Relaxed surfaces of Mg3N2 (P63/mmc)

Miller indices refer to the conventional cell with roughly a = 3.5 Å, c = 12.1 Å. A slab's termination, or an adsorbate's site, needn't be the most stable one. Unless it was free, the lattice is the bulk crystal's, which may come from another functional.

A (10-10) slab (48 Mg and 32 N atoms), relaxed in r2SCAN:
80
Lattice="6.9161 0 0 0 12.0805 0 0 0 25.3007" pbc="T T F"
N 0.012 9.047 7.235
N 3.47 9.053 7.235
Mg 0.09 7.06 7.286
Mg 3.389 7.067 7.278
Mg 3.548 11.04 7.286
Mg 6.847 11.033 7.278
Mg 5.19 2.41 8.138
Mg 1.732 3.609 8.138
N 5.197 0.179 8.186
N 1.739 5.84 8.186
Mg 5.199 8.829 8.199
Mg 1.741 9.271 8.199
N 5.196 6.323 8.272
N 1.738 11.777 8.272
N 0.004 3.011 8.93
N 3.462 3.008 8.93
Mg 0.215 0.908 9.096
Mg 3.26 0.903 9.123
Mg 3.673 5.112 9.096
Mg 6.718 5.117 9.123
Mg 1.753 6.952 10.11
Mg 5.211 11.148 10.11
N 1.743 8.997 10.233
N 5.201 9.103 10.233
Mg 5.178 7.058 10.264
Mg 1.72 11.042 10.264
Mg 0.004 2.97 11.016
Mg 3.462 3.05 11.016
N 0.022 0.039 11.138
N 3.48 5.98 11.138
N 6.908 6.033 11.151
Mg 0.013 9.005 11.207
Mg 3.471 9.095 11.207
N 3.45 12.067 11.151
N 1.733 3.012 12.017
N 5.191 3.007 12.017
Mg 5.176 0.945 12.085
Mg 1.753 0.952 12.133
Mg 1.718 5.075 12.085
Mg 5.211 5.068 12.133
Mg 3.447 6.992 13.114
Mg 6.905 11.108 13.114
Mg 0.024 6.985 13.163
N 0.009 9.047 13.231
N 3.467 9.053 13.231
Mg 3.482 11.115 13.163
Mg 5.187 2.965 14.041
Mg 1.729 3.055 14.041
N 1.75 6.027 14.097
N 5.178 6.079 14.11
N 1.72 12.021 14.11
N 5.208 12.073 14.097
Mg 5.195 9.01 14.232
Mg 1.737 9.09 14.232
Mg 0.022 1.018 14.984
N 3.457 2.957 15.015
N 6.915 3.063 15.015
Mg 3.48 5.002 14.984
Mg 3.447 0.912 15.138
Mg 6.905 5.108 15.138
Mg 1.939 6.943 16.125
Mg 5.397 11.157 16.125
Mg 4.984 6.948 16.152
Mg 1.526 11.152 16.152
N 1.738 9.049 16.318
N 5.196 9.051 16.318
N 0.004 0.283 16.976
Mg 0.001 2.789 17.049
Mg 3.459 3.23 17.049
N 3.462 5.737 16.976
N 0.003 6.22 17.062
Mg 0.009 8.451 17.11
Mg 3.467 9.649 17.11
N 3.461 11.88 17.062
Mg 1.811 1.026 17.97
Mg 5.11 1.02 17.962
N 1.729 3.013 18.013
N 5.187 3.007 18.013
Mg 1.651 5 17.962
Mg 5.269 4.993 17.97

A (0001) slab (6 Mg and 4 N atoms), relaxed in r2SCAN with the first 4 atoms held:
10
Lattice="3.458 0 0 -1.729 2.9947 0 0 0 24.3387" pbc="T T F"
N 0 0 10.18
Mg 0 1.996 11.138
Mg 0 0 13.2
N 0 1.996 13.2
Mg 0 0 6.785
N 1.729 0.998 7.118
Mg 1.729 0.998 9.154
Mg 0 1.996 15.245
N 0 0 16.309
Mg 1.729 0.998 17.202

A (11-20) slab (36 Mg and 24 N atoms), relaxed in r2SCAN:
60
Lattice="5.9895 0 0 0 12.0805 0 0 0 22.9651" pbc="T T F"
Mg 1.513 1.013 7.136
N 1.812 3.003 7.066
Mg 4.476 7.054 7.136
N 4.178 9.043 7.066
Mg 5.881 3.567 7.191
Mg 0.109 9.607 7.191
Mg 1.993 5.023 7.261
Mg 3.996 11.063 7.261
N 0.022 5.71 7.418
N 5.968 11.75 7.418
N 2.976 0.127 8.808
Mg 5.015 0.954 8.775
Mg 2.903 2.786 8.769
N 4.899 3.003 8.846
N 3.014 6.167 8.808
Mg 0.974 6.994 8.775
Mg 3.087 8.826 8.769
N 1.09 9.043 8.846
Mg 4.876 5.076 9.06
Mg 1.113 11.116 9.06
Mg 1.919 5.079 10.52
Mg 4.07 11.12 10.52
Mg 5.947 2.815 10.589
N 1.966 3.026 10.57
Mg 0.043 8.855 10.589
N 4.024 9.066 10.57
N 0.011 0.133 10.663
Mg 2.059 0.983 10.667
N 5.979 6.173 10.663
Mg 3.931 7.024 10.667
N 4.96 3.017 12.348
Mg 2.952 3.228 12.329
Mg 5.054 5.059 12.251
N 3.006 5.91 12.255
N 1.029 9.057 12.348
Mg 3.038 9.268 12.329
Mg 0.936 11.099 12.251
N 2.984 11.95 12.255
Mg 4.914 0.963 12.398
Mg 1.075 7.003 12.398
Mg 1.882 0.967 13.858
Mg 4.108 7.007 13.858
N 1.904 3.04 14.072
Mg 5.898 3.256 14.149
Mg 2.02 5.088 14.143
N 5.97 5.916 14.11
N 4.085 9.08 14.072
Mg 0.092 9.297 14.149
Mg 3.969 11.129 14.143
N 0.019 11.956 14.11
N 3.016 0.333 15.499
N 2.973 6.373 15.499
Mg 4.988 1.02 15.657
Mg 2.886 2.475 15.727
Mg 1.002 7.06 15.657
Mg 3.103 8.516 15.727
Mg 4.508 5.029 15.782
Mg 1.481 11.07 15.782
N 4.806 3.04 15.852
N 1.183 9.08 15.852

A (21-30) slab (60 Mg and 40 N atoms), relaxed in r2SCAN:
100
Lattice="9.1491 0 0 0 12.0805 0 0 0 25.2618" pbc="T T F"
Mg 0.626 7.082 7.136
N 0.842 9.124 7.124
Mg 1.005 11.119 7.273
Mg 2.505 2.456 7.501
Mg 2.693 8.547 7.579
Mg 4.079 5.033 7.746
N 2.508 6.356 7.71
N 2.591 0.309 7.79
N 4.403 3.04 7.751
Mg 4.529 1.027 8.021
N 6.643 9.098 8.311
Mg 6.61 7.106 8.398
Mg 6.82 11.069 8.398
Mg 8.425 2.467 8.624
Mg 8.633 8.946 8.632
N 8.528 6.31 8.696
N 8.508 0.182 8.82
Mg 1.184 5.119 8.846
N 1.164 3.037 8.871
Mg 1.309 0.928 9.265
Mg 3.286 11.086 9.293
N 3.337 9.042 9.412
Mg 5.188 3.275 9.616
Mg 3.291 6.966 9.554
N 5.252 5.916 9.689
N 5.266 11.977 9.722
Mg 5.289 9.186 9.772
N 7.142 2.998 10.041
Mg 7.318 5.062 9.993
Mg 7.046 0.944 10.27
Mg 0.077 7.028 10.58
N 0.044 9.083 10.59
Mg 9.096 11.116 10.585
Mg 1.93 3.241 10.802
N 1.984 5.904 10.947
Mg 2.011 9.232 10.926
N 1.962 11.951 10.97
Mg 3.88 0.953 11.228
N 3.908 3.008 11.186
Mg 3.951 5.059 11.304
Mg 5.934 6.979 11.602
N 5.896 9.038 11.703
Mg 5.859 11.089 11.731
Mg 7.827 3.033 11.962
N 7.862 5.996 12.011
Mg 7.864 9.119 12.091
N 7.8 12.037 12.112
N 0.642 3.003 12.344
Mg 0.661 0.941 12.406
Mg 0.657 5.07 12.427
Mg 2.617 7 12.749
N 2.643 9.055 12.843
Mg 2.614 11.119 12.835
Mg 4.563 3.033 13.106
N 4.608 6.01 13.111
Mg 4.604 9.088 13.238
N 4.579 12.05 13.154
N 6.532 2.987 13.494
Mg 6.561 5.037 13.479
Mg 6.503 0.928 13.574
Mg 8.493 7.018 13.855
N 8.515 9.062 14.009
Mg 8.523 11.118 14.022
N 1.286 6.107 14.228
N 1.327 0.044 14.263
Mg 1.268 2.928 14.269
Mg 1.347 8.982 14.377
Mg 3.293 1.006 14.57
N 3.233 3.057 14.606
Mg 3.232 5.087 14.641
Mg 5.306 6.955 14.896
N 5.28 9.015 15.167
Mg 5.207 11.087 15.241
Mg 7.144 2.962 15.427
N 7.176 6.074 15.389
N 7.144 0.031 15.583
Mg 9.068 5.069 15.613
Mg 7.253 8.874 15.591
N 9.097 2.999 15.79
Mg 0.07 0.945 15.917
Mg 2.213 11.119 16.087
Mg 1.859 6.928 16.188
N 2.113 8.999 16.309
N 3.88 0.288 16.453
N 3.919 6.186 16.456
Mg 3.793 2.831 16.565
Mg 3.996 8.453 16.578
Mg 5.724 5.054 16.733
Mg 5.74 1.097 16.877
N 5.785 3.085 16.884
Mg 7.947 11.051 17.264
N 0.734 5.707 17.427
Mg 8.334 7.033 17.478
N 8.041 9.018 17.462
N 0.758 11.733 17.455
Mg 0.596 3.549 17.614
Mg 0.803 9.593 17.688
Mg 2.686 5.047 17.925
Mg 2.311 0.995 17.967
N 2.451 3.02 18.071
